Relaxed structures: amorphous W76Co24

A learned potential made each cell by melting and quenching, and DFT then relaxed it at 0 K.

A cell of the glass, with its volume free (24 Co and 76 W atoms), relaxed in r2SCAN:
100
Lattice="11.439 0 0 0 11.439 0 0 0 11.439" pbc="T T T"
W 4.364 3.781 0.129
W 2.65 10.275 0.092
W 6.686 9.911 0.261
Co 9.31 8.366 0.478
W 2.803 1.396 0.631
Co 0.299 0.125 0.684
W 4.878 8.13 0.767
W 6.957 3.009 0.876
W 6.096 5.593 0.858
Co 9.251 10.78 0.932
W 11.04 4.441 1.204
Co 3.542 6.003 1.4
Co 6.872 0.533 1.632
W 9.494 1.787 1.563
Co 2.303 3.747 1.577
W 0.221 9.002 1.62
W 7.488 7.572 1.817
Co 8.513 4.543 1.94
W 4.443 10.92 1.987
Co 5.119 2.09 2.174
W 1.27 6.231 2.284
W 0.593 2.054 2.407
W 9.951 6.682 2.561
W 2.99 8.54 2.616
W 1.85 11.014 2.72
Co 6.271 9.47 3.036
W 4.323 4.344 3.113
Co 9.204 8.994 3.106
W 10.758 11.028 3.098
W 5.308 6.893 3.173
W 3.143 1.881 3.489
W 7.586 2.552 3.467
W 8.141 11.224 3.475
W 10.365 4.186 3.732
Co 1.424 4.085 3.79
W 7.493 5.261 4.07
W 0.264 8.16 4.078
W 5.55 0.373 4.239
W 2.954 6.382 4.412
W 10.096 1.699 4.494
Co 3.11 10.608 4.724
W 7.536 7.95 4.79
W 5.475 2.942 5.035
Co 9.77 6.22 4.986
W 1.275 1.291 5.082
W 4.644 8.544 5.091
Co 0.48 10.232 5.389
W 9.565 10.298 5.559
W 2.865 3.834 5.728
Co 9.136 3.856 5.75
W 5.408 5.674 5.677
W 0.857 5.823 5.777
W 7.941 1.409 5.886
W 6.769 10.298 5.965
Co 0.193 3.324 6.139
W 3.798 1.254 6.24
W 2.062 8.422 6.347
W 10.671 7.9 6.556
W 7.046 3.904 6.916
W 8.052 6.373 6.891
W 4.369 10.272 7.025
W 10.895 0.952 7.147
W 1.841 11.018 7.145
W 3.42 6.325 7.315
W 10.414 5.124 7.496
W 5.709 7.894 7.508
W 8.255 8.837 7.547
Co 1.915 2.111 7.626
W 6.051 1.444 7.939
W 4.406 3.616 7.916
W 8.506 11.392 7.966
Co 10.881 9.969 8.081
W 1.585 4.483 8.249
W 8.823 2.573 8.305
Co 5.986 5.602 8.278
Co 11.222 2.795 8.745
W 1.097 7.096 8.689
Co 2.058 9.401 8.938
Co 8.338 5.134 9.039
W 6.284 10.335 9.026
W 3.685 0.425 9.089
W 9.811 7.336 9.126
W 1.182 0.502 9.582
W 4.269 8.869 9.711
W 6.479 3.588 9.78
Co 2.791 2.787 9.85
Co 10.883 4.984 9.891
W 6.907 7.449 10.031
W 8.831 9.732 10.04
W 10.186 0.665 10.141
W 4.349 6.118 10.067
W 0.089 9.465 10.482
W 7.713 0.945 10.559
W 9.292 3.304 10.771
W 5.216 1.065 11.027
W 1.904 5.099 10.95
W 0.515 2.619 11.094
W 8.698 5.872 11.353
W 11.228 6.856 11.414
W 2.261 7.72 11.354

A cell of the glass, with its volume free (24 Co and 76 W atoms), relaxed in r2SCAN:
100
Lattice="11.4304 0 0 0 11.4304 0 0 0 11.4304" pbc="T T T"
W 3.88 1.201 0.089
W 6.407 2.356 0.123
W 8.782 6.645 0.147
W 4.708 8.297 0.329
W 11.082 2.673 0.514
W 1.464 11.261 0.482
Co 8.548 4.038 0.731
W 11.304 8.363 0.674
W 8.02 9.496 0.748
W 6.102 5.319 0.756
W 10.382 10.793 0.791
Co 4.134 10.562 1.115
W 8.818 1.531 1.335
W 10.81 5.547 1.255
W 3.415 6.072 1.284
Co 6.557 0.061 1.479
Co 2.242 1.934 1.671
W 2.449 8.942 1.758
W 1.571 4.178 1.884
W 6.621 7.551 1.989
Co 4.304 3.616 2.073
W 4.631 1.244 2.618
W 6.843 3.089 2.625
W 8.171 5.499 2.676
W 9.504 8.06 2.71
W 0.16 1.17 2.806
W 1.225 6.95 2.88
Co 2.586 11.271 2.94
W 10.082 3.355 2.996
Co 5.557 5.369 3.203
Co 7.375 9.527 3.2
W 4.938 9.822 3.233
W 9.029 11.192 3.225
W 0.148 9.849 3.317
W 4.135 7.368 3.516
Co 3.139 5.043 3.785
Co 6.579 0.469 3.901
W 2.507 2.49 4.007
W 0.591 4.816 4.314
Co 9.815 5.933 4.272
Co 8.194 2.042 4.401
W 4.858 3.261 4.718
W 6.904 7.435 4.724
W 2.4 9.228 4.669
W 4.328 0.151 5.164
W 1.549 0.358 5.158
W 7.071 4.739 5.173
W 11.318 7.649 5.164
W 9.203 9.337 5.226
Co 6.38 9.856 5.321
W 10.311 0.65 5.377
Co 4.793 5.826 5.457
W 2.291 6.687 5.533
W 9.479 3.733 5.568
W 0.51 2.734 5.9
W 7.83 0.063 6.101
W 4.566 8.461 6.088
Co 8.785 6.47 6.25
W 2.622 4.314 6.366
W 0.279 9.968 6.398
W 6.442 2.147 6.548
W 3.314 1.866 6.926
W 11.159 5.42 7.147
W 7.458 8.719 7.359
W 2.766 10.47 7.355
W 5.133 4.192 7.496
Co 3.824 6.475 7.505
W 6.32 6.472 7.49
Co 0.609 0.757 7.605
W 10.328 8.173 7.604
W 8.046 4.108 7.742
W 5.302 11.049 7.685
W 9.892 2.264 7.827
W 1.847 8.106 7.919
W 9.615 10.856 7.92
Co 1.824 5.703 8.453
W 0.788 3.28 8.613
W 7.563 1.039 8.748
W 8.772 6.459 8.797
W 4.725 8.596 8.83
Co 3.1 3.69 8.941
W 5.15 2.018 9.086
W 2.417 0.902 9.279
Co 7.29 9.944 9.295
W 0.557 10.015 9.376
W 11.327 6.863 9.829
W 6.927 4.636 9.927
W 4.37 6.064 9.863
W 10.652 0.911 9.977
W 10.094 4.439 10.038
W 9.407 8.98 9.979
Co 3.186 10.099 10.233
Co 8.659 2.559 10.288
W 6.754 7.581 10.264
W 5.667 10.991 10.506
W 2.276 7.734 10.626
Co 1.762 2.488 10.835
W 1.616 5.031 10.801
Co 8.207 0.168 10.875
W 4.046 3.78 11.091

A cell of the glass, with its volume free (24 Co and 76 W atoms), relaxed in r2SCAN:
100
Lattice="11.4332 0 0 0 11.4332 0 0 0 11.4332" pbc="T T T"
W 5.253 4.376 0.199
Co 10.626 0.94 0.385
W 9.601 7.778 0.479
W 11.299 5.567 0.805
W 2.228 9.785 0.832
W 5.08 1.762 0.914
W 0.817 3.171 0.888
W 7.957 5.578 0.938
W 8.104 1.062 1.157
W 7.097 8.291 1.302
Co 4.542 8.746 1.314
W 6.218 10.697 1.255
W 2.668 7.087 1.528
W 2.406 1.185 1.599
W 9.47 3.423 1.692
W 9.419 10.24 1.858
W 0.142 8.232 2.078
Co 0.449 10.793 2.073
W 3.511 4.002 2.184
W 6.611 3.309 2.342
W 5.762 6.187 2.395
Co 11.029 1.453 2.642
Co 1.365 5.144 2.702
Co 10.021 5.909 2.801
W 4.027 10.927 2.764
Co 6.24 0.984 3
Co 1.582 2.626 3.442
W 8.527 7.695 3.453
W 8.761 1.657 3.643
W 2.388 8.927 3.58
W 7.54 10.378 3.687
W 5.395 8.761 3.785
W 4.047 1.984 3.929
W 7.993 4.718 3.883
W 10.951 3.863 3.967
W 1.602 0.097 4.1
W 3.629 6.547 4.051
W 10.698 9.784 4.219
W 0.503 6.982 4.285
W 5.191 4.451 4.505
Co 5.631 0.008 5.017
W 6.633 2.271 5.125
W 2.461 4.32 5.073
W 10.979 1.298 5.176
W 6.432 6.78 5.32
W 9.602 5.778 5.643
Co 1.357 9.238 5.783
W 9.065 3.047 5.888
W 8.27 8.697 5.9
W 3.517 10.977 5.866
W 8.179 0.223 5.986
W 1.947 1.98 6.136
Co 10.688 7.937 6.249
W 3.704 8.116 6.161
Co 5.915 9.443 6.218
W 1.605 6.382 6.549
Co 4.238 5.552 6.581
W 4.585 2.725 6.665
W 0.138 3.971 6.665
W 10.32 10.325 6.826
W 6.803 4.675 6.854
W 1.185 11.26 7.407
Co 10.198 1.483 7.545
W 8.39 6.754 7.727
W 5.695 0.171 7.761
W 7.442 2.257 7.99
W 2.734 3.944 8.041
Co 10.941 6.352 7.998
W 5.692 7.258 8.07
W 1.122 8.582 8.156
Co 7.221 9.421 8.199
W 9.478 4.089 8.269
W 3.901 9.689 8.264
Co 8.549 11.244 8.426
W 3.139 1.042 8.485
W 3.071 6.706 8.692
Co 4.811 4.994 8.985
W 9.921 8.611 8.95
W 0.548 2.225 9.109
Co 10.859 11.201 9.262
W 5.193 2.586 9.449
W 0.729 4.794 9.498
W 7.175 4.915 9.615
Co 1.877 10.238 9.733
W 9.28 1.618 9.914
W 9.716 5.944 10.096
W 7.611 7.608 10.111
W 6.784 0.624 10.248
W 5.721 9.4 10.329
W 0.744 7.48 10.508
Co 3.275 8.403 10.503
W 2.901 2.753 10.741
Co 10.17 3.599 10.8
W 8.502 10.166 10.776
W 4.025 11.359 10.782
Co 1.335 0.658 10.876
W 5.216 6.817 10.99
W 2.756 5.384 11.079
Co 7.452 3.056 11.212
W 11.215 9.883 11.203

A cell of the glass, with its volume free (24 Co and 76 W atoms), relaxed in r2SCAN:
100
Lattice="11.4192 0 0 0 11.4192 0 0 0 11.4192" pbc="T T T"
Co 3.114 1.37 0.128
Co 10.706 6.536 0.059
W 1.72 7.715 0.116
W 7.574 3.209 0.218
W 8.375 5.729 0.274
W 8.918 8.446 0.529
W 10.566 3.62 0.595
Co 8.262 10.783 0.689
Co 6.479 1.101 0.878
W 6.042 9.877 0.916
Co 10.791 10.617 0.895
W 4.914 3.094 1.034
W 4.584 7.596 1.165
W 9.373 1.368 1.267
W 3.197 9.956 1.349
W 3.258 5.449 1.363
W 2.137 3.216 1.718
Co 11.079 8.147 1.744
W 1.493 0.714 1.882
W 6.269 5.343 1.883
W 0.373 5.662 2.16
W 4.299 0.816 2.368
Co 0.902 9.817 2.394
W 8.808 4.018 2.644
W 9.206 6.7 2.626
W 2.15 7.748 2.833
W 6.938 8.109 2.859
W 9.208 9.749 2.961
W 6.624 2.605 3.135
W 7.029 11.308 3.058
W 11.268 3.05 3.234
W 4.759 9.504 3.512
W 11.016 0.3 3.558
W 4.518 6.599 3.611
Co 8.929 1.606 3.7
W 4.323 3.709 3.689
W 2.19 5.062 4.153
W 2.421 10.577 4.231
W 2.04 2.011 4.337
W 6.915 5.483 4.332
Co 0.27 6.591 4.481
W 0.094 8.925 4.731
W 9.817 5.199 4.825
W 4.819 0.873 4.898
W 8.623 7.818 4.994
Co 3.042 8.039 5.062
Co 8.223 3.479 5.309
W 6.767 10.089 5.415
W 9.358 10.701 5.499
W 10.438 2.348 5.582
W 7.514 1.195 5.681
W 5.826 7.723 5.767
W 5.907 3.34 5.862
W 0.421 0.017 5.989
Co 4.287 10.021 6.009
W 0.616 4.438 6.241
W 4.34 5.605 6.186
W 3.362 2.965 6.402
Co 2.843 0.473 6.457
Co 1.787 9.467 6.621
W 1.691 6.756 6.728
W 10.268 6.974 6.764
W 7.53 5.722 6.879
Co 1.201 2.076 7.06
Co 7.992 8.46 7.299
W 3.812 7.996 7.547
W 5.334 1.033 7.654
W 9.62 4.314 7.652
W 10.261 9.502 7.748
W 9.915 1.207 7.838
Co 7.982 11.063 7.755
W 7.5 2.65 8.007
W 5.875 9.755 8.023
Co 2.317 4.485 8.21
W 5.023 4.107 8.36
W 3.35 10.461 8.385
W 0.795 11.237 8.513
W 6.055 7.022 8.74
W 0.268 3.162 8.938
W 0.209 6.275 8.877
Co 1.678 8.473 8.942
W 2.955 1.558 8.95
W 8.879 6.969 9.254
Co 7.566 4.681 9.447
W 3.214 6.325 9.652
W 7.701 9.349 9.823
W 7.374 0.637 10.011
Co 9.367 2.449 9.992
Co 9.959 4.797 10.017
Co 5.482 2.386 10.098
W 9.937 11.29 10.15
W 10.955 8.799 10.211
W 4.286 8.744 10.277
W 3.205 3.607 10.471
W 4.771 11.368 10.568
W 5.505 5.228 10.785
W 1.775 10.553 10.75
W 1.128 4.96 10.943
W 0.573 1.671 11.015
Co 6.674 7.514 11.262

A cell of the glass, with its volume free (24 Co and 76 W atoms), relaxed in r2SCAN:
100
Lattice="11.4317 0 0 0 11.4317 0 0 0 11.4317" pbc="T T T"
W 1.437 5.131 0.041
W 10.625 6.792 0.031
W 11.346 2.628 0.089
W 3.99 4.359 0.208
Co 9.676 4.607 0.211
W 6.777 3.959 0.4
W 6.27 11.173 0.522
Co 6.95 8.867 0.609
W 9.517 0.401 0.846
W 7.995 6.308 0.928
W 3.701 0.266 0.984
W 0.975 0.486 1.077
W 3.38 6.987 1.113
Co 9.045 2.784 1.265
W 9.262 8.645 1.416
Co 2.069 2.707 1.674
W 2.212 9.583 1.769
Co 4.494 2.531 1.886
Co 7.241 1.594 2.117
W 11.291 4.448 2.149
W 0.663 7.498 2.1
W 5.5 5.772 2.282
W 5.143 9.053 2.332
W 2.524 4.974 2.653
Co 9.78 6.266 2.703
W 11.017 10.386 2.661
W 8.025 10.551 2.715
Co 5.48 0.131 3.024
W 8.067 4.462 2.988
W 9.868 1.585 3.264
W 7.423 7.57 3.262
W 2.63 0.595 3.516
W 3.038 7.422 3.658
W 6 2.988 3.765
W 9.897 8.391 4.031
Co 3.492 2.974 4.132
W 0.999 3.094 4.083
Co 10.214 4.184 4.295
Co 4.397 5.215 4.34
Co 0.496 0.539 4.436
Co 3.791 9.834 4.358
W 0.443 6.288 4.487
W 1.074 9.407 4.565
W 6.491 9.868 4.647
W 7.646 0.972 4.696
Co 5.16 7.582 4.665
W 6.57 5.648 5.009
W 4.636 0.92 5.231
W 9.131 6.031 5.302
W 9.569 10.664 5.3
W 7.984 3.361 5.619
W 2.477 4.927 5.65
W 10.523 2.153 5.782
W 2.534 7.999 6.154
W 2.178 2.184 6.298
W 5.033 3.643 6.378
W 8.069 8.237 6.385
W 11.022 8.145 6.483
W 2.851 10.864 6.519
W 0.088 4.608 6.616
W 5.249 8.863 6.64
Co 6.456 1.36 6.797
Co 7.473 10.569 6.898
W 0.12 11.42 6.915
W 4.345 6.184 7.039
Co 7.203 5.158 7.279
Co 5.135 10.998 7.528
W 9.026 1.108 7.583
Co 9.344 3.956 7.626
W 9.432 6.533 7.97
W 4.208 1.879 8.103
W 1.387 6.515 8.057
W 0.145 2.491 8.331
W 9.605 9.803 8.278
W 2.591 4.032 8.441
W 6.439 7.104 8.426
W 7.087 2.952 8.464
W 1.068 9.577 8.47
Co 1.935 0.594 8.572
W 3.549 8.762 8.602
W 6.885 0.44 9.108
W 5.276 4.553 9.187
Co 10.989 7.815 9.238
W 6.365 9.434 9.43
W 11.099 4.888 9.459
W 4.159 11.265 9.735
W 11.131 0.361 9.808
W 8.079 5.198 9.793
W 3.564 6.396 9.829
W 9.291 2.596 9.926
W 8.521 8.022 10.133
W 2.296 2.132 10.479
Co 8.562 10.561 10.486
W 5.121 2.095 10.728
W 1.649 7.984 10.687
Co 1.991 10.565 10.653
W 5.838 6.728 11.043
Co 7.531 1.635 11.159
W 4.255 9.081 11.248
W 11.051 9.598 11.185

A cell of the glass, with its volume free (24 Co and 76 W atoms), relaxed in r2SCAN:
100
Lattice="11.4295 0 0 0 11.4295 0 0 0 11.4295" pbc="T T T"
W 1.104 2.962 0.029
W 4.873 7.203 0.067
Co 2.674 0.547 0.233
Co 8.559 1.883 0.356
W 1.024 10.31 0.415
W 0.488 5.713 0.522
W 2.93 5.009 0.718
Co 6.109 2.055 0.831
W 2.405 8.032 0.917
W 4.992 11.411 0.997
W 5.377 4.441 1.221
W 9.352 6.167 1.245
W 11.029 8.202 1.222
W 7.091 9.829 1.561
Co 4.719 9.028 1.723
W 7.901 3.915 1.833
W 6.83 6.792 1.801
W 9.861 10.955 1.765
W 3.446 2.182 1.956
W 10.22 2.31 2.144
W 0.997 0.927 2.383
Co 2.924 10.817 2.413
W 7.666 0.984 2.498
Co 1.327 3.632 2.488
Co 4.265 6.637 2.456
W 8.971 8.456 2.79
W 1.682 6.509 2.897
W 10.618 4.67 3.021
W 0.625 9.59 3.16
W 5.698 2.43 3.449
Co 3.15 8.707 3.416
W 3.477 4.325 3.559
W 5.133 11.103 3.688
W 6.016 5.23 3.841
W 6.019 8.32 3.862
W 8.398 6.111 3.974
W 8.071 10.362 4.139
W 10.787 7.048 4.244
W 10.148 0.541 4.347
Co 3.151 1.775 4.389
W 8.495 3.194 4.356
W 0.364 2.575 4.717
Co 1.135 5.1 4.787
W 1.798 11.181 4.924
W 3.73 6.58 4.986
W 7.134 1.064 5.366
W 1.61 8.094 5.414
Co 10.147 4.58 5.534
W 10.781 9.423 5.545
W 4.132 9.354 5.565
W 5.519 3.685 5.8
W 8.399 8.235 5.784
Co 2.967 3.887 6.018
Co 6.536 10.013 6.071
Co 7.924 5.235 6.158
W 4.593 0.648 6.296
W 5.987 7.159 6.368
W 9.682 2.021 6.62
Co 8.806 10.877 6.6
W 2.103 1.837 6.86
Co 0.353 3.862 6.942
W 10.582 6.546 6.974
W 0.021 0.058 7.096
W 1.747 5.91 7.064
Co 7.487 2.876 7.299
W 4.161 5.458 7.518
Co 3.453 7.916 7.522
W 2.613 10.46 7.533
W 0.99 8.349 8.044
W 7.087 0.623 8.068
W 4.677 2.611 8.145
W 6.583 4.893 8.144
W 9.924 9.075 8.145
W 5.16 9.818 8.054
W 8.145 7.036 8.179
W 9.338 4.399 8.414
Co 7.554 9.617 8.707
Co 9.586 0.046 8.834
W 11.329 2.434 8.86
W 2.42 3.84 8.904
W 5.557 7.404 9.044
W 0.364 5.311 9.317
W 2.071 0.975 9.372
Co 8.846 2.078 9.366
Co 0.465 10.453 9.375
W 4.781 0.384 9.656
W 2.667 6.716 9.794
W 4.741 4.902 10.048
W 3.131 9.405 10.038
W 9.918 6.862 10.121
W 6.791 2.965 10.174
Co 0.609 8.141 10.383
W 7.393 5.507 10.679
Co 5.636 9.575 10.686
W 7.517 11.365 10.745
W 9.765 9.839 10.777
W 3.932 2.576 10.863
W 7.741 8.146 10.877
W 10.851 0.947 11.039
W 9.883 3.869 11.075
